Relaxed structures from a DFT study of these cases:
- the reaction pyridine → C5H4N* + H* (by C-H scission, on the surface's metal atoms) on bare TiN(100)
- the reaction pyridine → C5H4N* + H* (by C-H scission, with the H going to the surface's N) on bare TiN(100)
- pyridine adsorbed on bare TiN(100)

They can include metastable forms and reference structures, such as a clean host or a free molecule. Learned potentials proposed many of the starting structures, and made any amorphous part.

A slab (C5H5N53Ti52), relaxed in r2SCAN+rVV10 with the first 52 atoms held:
115
Lattice="10.77 0 0 0 10.77 0 0 0 25" pbc="T T F"
N 0 0 6
Ti 2.071 0.414 6
N 4.142 0.828 6
Ti 6.214 1.243 6
N 8.285 1.657 6
Ti 10.356 2.071 6
N 1.657 2.485 6
Ti 3.728 2.9 6
N 5.799 3.314 6
Ti 7.87 3.728 6
N 9.942 4.142 6
Ti 1.243 4.557 6
N 3.314 4.971 6
Ti 5.385 5.385 6
N 7.456 5.799 6
Ti 9.527 6.214 6
N 0.828 6.628 6
Ti 2.9 7.042 6
N 4.971 7.456 6
Ti 7.042 7.87 6
N 9.113 8.285 6
Ti 0.414 8.699 6
N 2.485 9.113 6
Ti 4.557 9.527 6
N 6.628 9.942 6
Ti 8.699 10.356 6
Ti 0 0 8.112
N 2.071 0.414 8.112
Ti 4.142 0.828 8.112
N 6.214 1.243 8.112
Ti 8.285 1.657 8.112
N 10.356 2.071 8.112
Ti 1.657 2.485 8.112
N 3.728 2.9 8.112
Ti 5.799 3.314 8.112
N 7.87 3.728 8.112
Ti 9.942 4.142 8.112
N 1.243 4.557 8.112
Ti 3.314 4.971 8.112
N 5.385 5.385 8.112
Ti 7.456 5.799 8.112
N 9.527 6.214 8.112
Ti 0.828 6.628 8.112
N 2.9 7.042 8.112
Ti 4.971 7.456 8.112
N 7.042 7.87 8.112
Ti 9.113 8.285 8.112
N 0.414 8.699 8.112
Ti 2.485 9.113 8.112
N 4.557 9.527 8.112
Ti 6.628 9.942 8.112
N 8.699 10.356 8.112
N 0.001 -0.001 10.241
Ti 2.074 0.395 10.237
N 4.142 0.827 10.243
Ti 6.215 1.241 10.226
N 8.285 1.657 10.239
Ti 10.356 2.071 10.226
N 1.658 2.482 10.24
Ti 3.728 2.895 10.222
N 5.799 3.313 10.24
Ti 7.87 3.729 10.226
N 9.942 4.143 10.239
Ti 1.244 4.561 10.222
N 3.313 4.974 10.24
Ti 5.385 5.384 10.227
N 7.456 5.8 10.24
Ti 9.526 6.215 10.226
N 0.828 6.629 10.243
Ti 2.896 7.062 10.237
N 4.969 7.456 10.241
Ti 7.038 7.871 10.222
N 9.117 8.286 10.243
Ti 0.439 8.702 10.24
N 2.486 9.113 10.248
Ti 4.533 9.523 10.24
N 6.624 9.94 10.242
Ti 8.702 10.355 10.222
Ti 10.76 -0.001 12.234
Ti 4.15 0.832 12.236
Ti 8.283 1.658 12.235
Ti 1.656 2.49 12.23
Ti 5.799 3.315 12.235
Ti 9.941 4.142 12.235
Ti 3.314 4.964 12.23
Ti 7.458 5.799 12.235
Ti 0.821 6.624 12.236
Ti 4.981 7.456 12.234
Ti 9.111 8.284 12.235
Ti 6.629 9.941 12.235
N 2.069 0.426 12.377
N 6.215 1.244 12.392
N 10.355 2.072 12.395
N 3.729 2.901 12.393
N 7.87 3.728 12.392
N 1.242 4.555 12.393
N 5.385 5.384 12.395
N 9.526 6.212 12.392
N 2.902 7.03 12.377
N 7.043 7.869 12.39
N 0.395 8.696 12.382
Ti 2.485 9.113 12.365
N 4.575 9.53 12.382
N 8.698 10.357 12.389
N 2.483 9.112 14.62
H 1.872 0.304 14.73
H 3.095 7.149 14.729
C 2.829 8.015 15.323
C 2.134 10.206 15.324
C 2.837 7.974 16.707
C 2.115 10.244 16.707
H 1.823 0.388 17.208
H 3.124 7.058 17.207
C 2.473 9.108 17.424
H 2.469 9.106 18.506

A slab (C5H5N53Ti52), relaxed in r2SCAN+rVV10 with the first 52 atoms held:
115
Lattice="10.77 0 0 0 10.77 0 0 0 25" pbc="T T F"
N 0 0 6
Ti 2.071 0.414 6
N 4.142 0.828 6
Ti 6.214 1.243 6
N 8.285 1.657 6
Ti 10.356 2.071 6
N 1.657 2.485 6
Ti 3.728 2.9 6
N 5.799 3.314 6
Ti 7.87 3.728 6
N 9.942 4.142 6
Ti 1.243 4.557 6
N 3.314 4.971 6
Ti 5.385 5.385 6
N 7.456 5.799 6
Ti 9.527 6.214 6
N 0.828 6.628 6
Ti 2.9 7.042 6
N 4.971 7.456 6
Ti 7.042 7.87 6
N 9.113 8.285 6
Ti 0.414 8.699 6
N 2.485 9.113 6
Ti 4.557 9.527 6
N 6.628 9.942 6
Ti 8.699 10.356 6
Ti 0 0 8.112
N 2.071 0.414 8.112
Ti 4.142 0.828 8.112
N 6.214 1.243 8.112
Ti 8.285 1.657 8.112
N 10.356 2.071 8.112
Ti 1.657 2.485 8.112
N 3.728 2.9 8.112
Ti 5.799 3.314 8.112
N 7.87 3.728 8.112
Ti 9.942 4.142 8.112
N 1.243 4.557 8.112
Ti 3.314 4.971 8.112
N 5.385 5.385 8.112
Ti 7.456 5.799 8.112
N 9.527 6.214 8.112
Ti 0.828 6.628 8.112
N 2.9 7.042 8.112
Ti 4.971 7.456 8.112
N 7.042 7.87 8.112
Ti 9.113 8.285 8.112
N 0.414 8.699 8.112
Ti 2.485 9.113 8.112
N 4.557 9.527 8.112
Ti 6.628 9.942 8.112
N 8.699 10.356 8.112
Ti 2.068 0.411 10.227
N 4.143 0.829 10.239
Ti 6.218 1.247 10.226
N 8.286 1.661 10.243
Ti 10.352 2.082 10.232
N 1.652 2.491 10.242
Ti 3.724 2.903 10.226
N 5.802 3.318 10.244
Ti 7.88 3.759 10.238
N 9.941 4.144 10.249
Ti 1.22 4.583 10.243
N 3.314 4.972 10.244
Ti 5.404 5.392 10.226
N 7.457 5.799 10.248
Ti 9.523 6.213 10.206
Ti 2.883 7.036 10.222
N 4.972 7.456 10.245
Ti 7.064 7.847 10.238
N 9.114 8.283 10.249
Ti 0.405 8.665 10.242
N 2.483 9.11 10.243
Ti 4.561 9.525 10.226
N 6.633 9.937 10.243
Ti 8.704 10.345 10.231
N 0 10.765 10.242
N 0.826 6.627 10.267
Ti 10.768 0.005 12.234
Ti 4.143 0.829 12.233
Ti 8.288 1.652 12.234
Ti 1.657 2.48 12.233
Ti 5.801 3.317 12.237
Ti 3.308 4.972 12.234
N 9.512 6.21 12.192
Ti 4.983 7.456 12.235
Ti 2.489 9.112 12.236
Ti 6.628 9.948 12.234
Ti 9.935 4.15 12.317
Ti 9.107 8.274 12.317
N 2.074 0.415 12.389
N 6.213 1.243 12.39
N 10.357 2.074 12.401
N 3.73 2.899 12.388
N 7.855 3.71 12.361
N 1.268 4.55 12.36
N 5.388 5.385 12.389
N 2.905 7.044 12.379
N 7.02 7.88 12.363
N 0.435 8.715 12.358
N 4.558 9.529 12.389
N 8.701 10.353 12.401
Ti 7.467 5.8 12.45
Ti 0.83 6.63 12.481
N 0.177 6.499 14.435
C 8.081 5.924 14.619
C 10.457 5.211 14.721
C 9.998 7.498 14.72
C 9.131 4.905 14.818
C 8.656 7.269 14.817
H 0.442 4.465 14.945
H 10.408 8.478 14.942
H 8.854 3.909 15.152
H 7.177 5.743 15.206
H 8.018 8.081 15.152

A slab (C5H5N53Ti52), relaxed in r2SCAN+rVV10 with the first 52 atoms held:
115
Lattice="10.77 0 0 0 10.77 0 0 0 25" pbc="T T F"
N 0 0 6
Ti 2.071 0.414 6
N 4.142 0.828 6
Ti 6.214 1.243 6
N 8.285 1.657 6
Ti 10.356 2.071 6
N 1.657 2.485 6
Ti 3.728 2.9 6
N 5.799 3.314 6
Ti 7.87 3.728 6
N 9.942 4.142 6
Ti 1.243 4.557 6
N 3.314 4.971 6
Ti 5.385 5.385 6
N 7.456 5.799 6
Ti 9.527 6.214 6
N 0.828 6.628 6
Ti 2.9 7.042 6
N 4.971 7.456 6
Ti 7.042 7.87 6
N 9.113 8.285 6
Ti 0.414 8.699 6
N 2.485 9.113 6
Ti 4.557 9.527 6
N 6.628 9.942 6
Ti 8.699 10.356 6
Ti 0 0 8.112
N 2.071 0.414 8.112
Ti 4.142 0.828 8.112
N 6.214 1.243 8.112
Ti 8.285 1.657 8.112
N 10.356 2.071 8.112
Ti 1.657 2.485 8.112
N 3.728 2.9 8.112
Ti 5.799 3.314 8.112
N 7.87 3.728 8.112
Ti 9.942 4.142 8.112
N 1.243 4.557 8.112
Ti 3.314 4.971 8.112
N 5.385 5.385 8.112
Ti 7.456 5.799 8.112
N 9.527 6.214 8.112
Ti 0.828 6.628 8.112
N 2.9 7.042 8.112
Ti 4.971 7.456 8.112
N 7.042 7.87 8.112
Ti 9.113 8.285 8.112
N 0.414 8.699 8.112
Ti 2.485 9.113 8.112
N 4.557 9.527 8.112
Ti 6.628 9.942 8.112
N 8.699 10.356 8.112
N 0.002 0 10.245
Ti 2.094 0.391 10.238
N 4.144 0.827 10.249
Ti 6.205 1.209 10.242
N 8.283 1.654 10.243
Ti 10.36 2.069 10.227
N 1.662 2.481 10.243
Ti 3.734 2.889 10.231
N 5.8 3.308 10.242
Ti 7.867 3.725 10.227
N 9.942 4.143 10.239
Ti 1.247 4.561 10.226
N 3.315 4.976 10.243
Ti 5.381 5.395 10.232
N 7.452 5.806 10.243
Ti 9.523 6.216 10.226
N 0.831 6.631 10.244
Ti 2.91 7.073 10.238
N 4.971 7.458 10.249
Ti 7.02 7.897 10.242
N 9.113 8.286 10.244
Ti 0.434 8.706 10.225
N 2.487 9.114 10.248
Ti 4.553 9.527 10.206
Ti 8.682 10.35 10.222
N 6.625 9.941 10.267
Ti 0.012 0 12.235
Ti 8.289 1.656 12.236
Ti 1.658 2.492 12.234
Ti 5.798 3.319 12.234
Ti 9.943 4.144 12.234
Ti 3.317 4.965 12.234
Ti 7.457 5.794 12.233
Ti 0.831 6.632 12.237
Ti 9.108 8.286 12.233
N 4.542 9.524 12.192
Ti 4.137 0.819 12.317
Ti 4.964 7.464 12.317
N 2.05 0.424 12.363
N 6.234 1.259 12.358
N 10.357 2.073 12.389
N 3.73 2.897 12.402
N 7.874 3.729 12.389
N 1.242 4.557 12.39
N 5.387 5.388 12.401
N 9.529 6.213 12.388
N 2.884 7.024 12.361
N 7.067 7.864 12.36
N 0.418 8.699 12.389
Ti 2.497 9.115 12.449
N 8.705 10.358 12.379
Ti 6.629 9.943 12.482
N 5.977 9.813 14.435
C 3.111 9.239 14.619
C 5.028 0.043 14.72
C 5.487 8.526 14.722
C 4.161 8.22 14.819
C 3.687 10.584 14.818
H 5.438 1.023 14.943
H 6.242 7.78 14.946
H 3.048 0.626 15.151
H 3.884 7.224 15.153
H 2.208 9.058 15.206

A slab (C5H5N53Ti52), relaxed in r2SCAN+rVV10 with the first 52 atoms held:
115
Lattice="10.77 0 0 0 10.77 0 0 0 25" pbc="T T F"
N 0 0 6
Ti 2.071 0.414 6
N 4.142 0.828 6
Ti 6.214 1.243 6
N 8.285 1.657 6
Ti 10.356 2.071 6
N 1.657 2.485 6
Ti 3.728 2.9 6
N 5.799 3.314 6
Ti 7.87 3.728 6
N 9.942 4.142 6
Ti 1.243 4.557 6
N 3.314 4.971 6
Ti 5.385 5.385 6
N 7.456 5.799 6
Ti 9.527 6.214 6
N 0.828 6.628 6
Ti 2.9 7.042 6
N 4.971 7.456 6
Ti 7.042 7.87 6
N 9.113 8.285 6
Ti 0.414 8.699 6
N 2.485 9.113 6
Ti 4.557 9.527 6
N 6.628 9.942 6
Ti 8.699 10.356 6
Ti 0 0 8.112
N 2.071 0.414 8.112
Ti 4.142 0.828 8.112
N 6.214 1.243 8.112
Ti 8.285 1.657 8.112
N 10.356 2.071 8.112
Ti 1.657 2.485 8.112
N 3.728 2.9 8.112
Ti 5.799 3.314 8.112
N 7.87 3.728 8.112
Ti 9.942 4.142 8.112
N 1.243 4.557 8.112
Ti 3.314 4.971 8.112
N 5.385 5.385 8.112
Ti 7.456 5.799 8.112
N 9.527 6.214 8.112
Ti 0.828 6.628 8.112
N 2.9 7.042 8.112
Ti 4.971 7.456 8.112
N 7.042 7.87 8.112
Ti 9.113 8.285 8.112
N 0.414 8.699 8.112
Ti 2.485 9.113 8.112
N 4.557 9.527 8.112
Ti 6.628 9.942 8.112
N 8.699 10.356 8.112
N 0 0 10.245
Ti 2.049 0.41 10.239
N 4.139 0.827 10.243
Ti 6.218 1.241 10.223
N 8.287 1.656 10.244
Ti 10.36 2.05 10.238
N 1.658 2.484 10.239
Ti 3.731 2.898 10.224
N 5.801 3.313 10.24
Ti 7.871 3.728 10.227
N 9.943 4.138 10.242
Ti 1.242 4.554 10.223
N 3.313 4.971 10.24
Ti 5.385 5.385 10.227
N 7.457 5.8 10.24
Ti 9.528 6.216 10.223
N 0.827 6.632 10.242
Ti 2.899 7.042 10.227
N 4.969 7.457 10.24
Ti 7.039 7.872 10.224
N 9.112 8.286 10.239
Ti 0.41 8.72 10.239
N 2.483 9.114 10.244
Ti 4.552 9.529 10.223
N 6.631 9.943 10.243
Ti 8.721 10.36 10.238
Ti 4.145 0.828 12.236
Ti 8.282 1.658 12.239
Ti 1.666 2.49 12.23
Ti 5.8 3.313 12.235
Ti 9.94 4.145 12.233
Ti 3.314 4.973 12.235
Ti 7.456 5.798 12.235
Ti 0.829 6.624 12.233
Ti 4.97 7.456 12.236
Ti 9.104 8.281 12.23
Ti 2.489 9.112 12.239
Ti 6.625 9.942 12.236
Ti 0 0 12.366
N 2.088 0.422 12.38
N 6.213 1.243 12.392
N 10.354 2.084 12.377
N 3.731 2.902 12.389
N 7.87 3.729 12.392
N 1.244 4.557 12.395
N 5.385 5.385 12.392
N 9.526 6.213 12.395
N 2.9 7.041 12.392
N 7.039 7.868 12.389
N 0.416 8.686 12.377
N 4.557 9.527 12.392
N 8.682 10.348 12.38
N 0.003 0.001 14.594
H 0.499 2.002 14.714
H 10.277 8.771 14.718
C 0.302 1.111 15.3
C 10.481 9.661 15.302
C 0.325 1.151 16.681
C 10.472 9.621 16.684
H 0.576 2.079 17.18
H 10.227 8.693 17.185
C 0.018 0.001 17.4
H 0.024 0 18.483

A slab (C5H5N53Ti52), relaxed in r2SCAN+rVV10 with the first 52 atoms held:
115
Lattice="10.77 0 0 0 10.77 0 0 0 25" pbc="T T F"
N 0 0 6
Ti 2.071 0.414 6
N 4.142 0.828 6
Ti 6.214 1.243 6
N 8.285 1.657 6
Ti 10.356 2.071 6
N 1.657 2.485 6
Ti 3.728 2.9 6
N 5.799 3.314 6
Ti 7.87 3.728 6
N 9.942 4.142 6
Ti 1.243 4.557 6
N 3.314 4.971 6
Ti 5.385 5.385 6
N 7.456 5.799 6
Ti 9.527 6.214 6
N 0.828 6.628 6
Ti 2.9 7.042 6
N 4.971 7.456 6
Ti 7.042 7.87 6
N 9.113 8.285 6
Ti 0.414 8.699 6
N 2.485 9.113 6
Ti 4.557 9.527 6
N 6.628 9.942 6
Ti 8.699 10.356 6
Ti 0 0 8.112
N 2.071 0.414 8.112
Ti 4.142 0.828 8.112
N 6.214 1.243 8.112
Ti 8.285 1.657 8.112
N 10.356 2.071 8.112
Ti 1.657 2.485 8.112
N 3.728 2.9 8.112
Ti 5.799 3.314 8.112
N 7.87 3.728 8.112
Ti 9.942 4.142 8.112
N 1.243 4.557 8.112
Ti 3.314 4.971 8.112
N 5.385 5.385 8.112
Ti 7.456 5.799 8.112
N 9.527 6.214 8.112
Ti 0.828 6.628 8.112
N 2.9 7.042 8.112
Ti 4.971 7.456 8.112
N 7.042 7.87 8.112
Ti 9.113 8.285 8.112
N 0.414 8.699 8.112
Ti 2.485 9.113 8.112
N 4.557 9.527 8.112
Ti 6.628 9.942 8.112
N 8.699 10.356 8.112
N -0.001 0 10.24
Ti 2.071 0.414 10.226
N 4.142 0.829 10.24
Ti 6.214 1.246 10.223
N 8.283 1.661 10.242
Ti 10.355 2.072 10.227
N 1.656 2.487 10.24
Ti 3.725 2.901 10.225
N 5.798 3.315 10.239
Ti 7.866 3.748 10.238
N 9.939 4.143 10.244
Ti 1.238 4.558 10.223
N 3.317 4.972 10.242
Ti 5.408 5.389 10.24
N 7.456 5.799 10.246
Ti 9.503 6.209 10.242
N 0.825 6.627 10.243
Ti 2.905 7.041 10.222
N 4.973 7.456 10.244
Ti 7.046 7.85 10.238
N 9.114 8.283 10.24
Ti 0.416 8.698 10.224
N 2.486 9.112 10.24
Ti 4.557 9.527 10.227
N 6.629 9.938 10.242
Ti 8.698 10.353 10.223
Ti 0.001 0.002 12.234
Ti 4.141 0.826 12.235
Ti 8.286 1.653 12.232
Ti 1.657 2.486 12.235
Ti 5.789 3.309 12.231
Ti 9.946 4.142 12.238
Ti 3.311 4.972 12.235
Ti 0.831 6.627 12.235
Ti 4.966 7.457 12.238
Ti 9.124 8.289 12.231
Ti 2.485 9.113 12.235
Ti 6.626 9.946 12.232
N 2.071 0.414 12.392
N 6.212 1.242 12.396
N 10.356 2.07 12.392
N 3.725 2.898 12.389
N 7.873 3.715 12.378
N 1.242 4.556 12.391
N 5.368 5.377 12.382
Ti 7.456 5.799 12.365
N 9.544 6.221 12.382
N 2.899 7.043 12.391
N 7.039 7.883 12.377
N 0.417 8.701 12.389
N 4.556 9.528 12.392
N 8.7 10.356 12.396
N 7.47 5.802 14.6
H 7.097 3.776 14.728
H 7.846 7.828 14.71
C 7.261 4.676 15.311
C 7.716 6.928 15.3
C 7.287 4.633 16.693
C 7.77 6.967 16.682
H 7.109 3.692 17.197
H 7.976 7.908 17.177
C 7.549 5.8 17.405
H 7.582 5.798 18.487
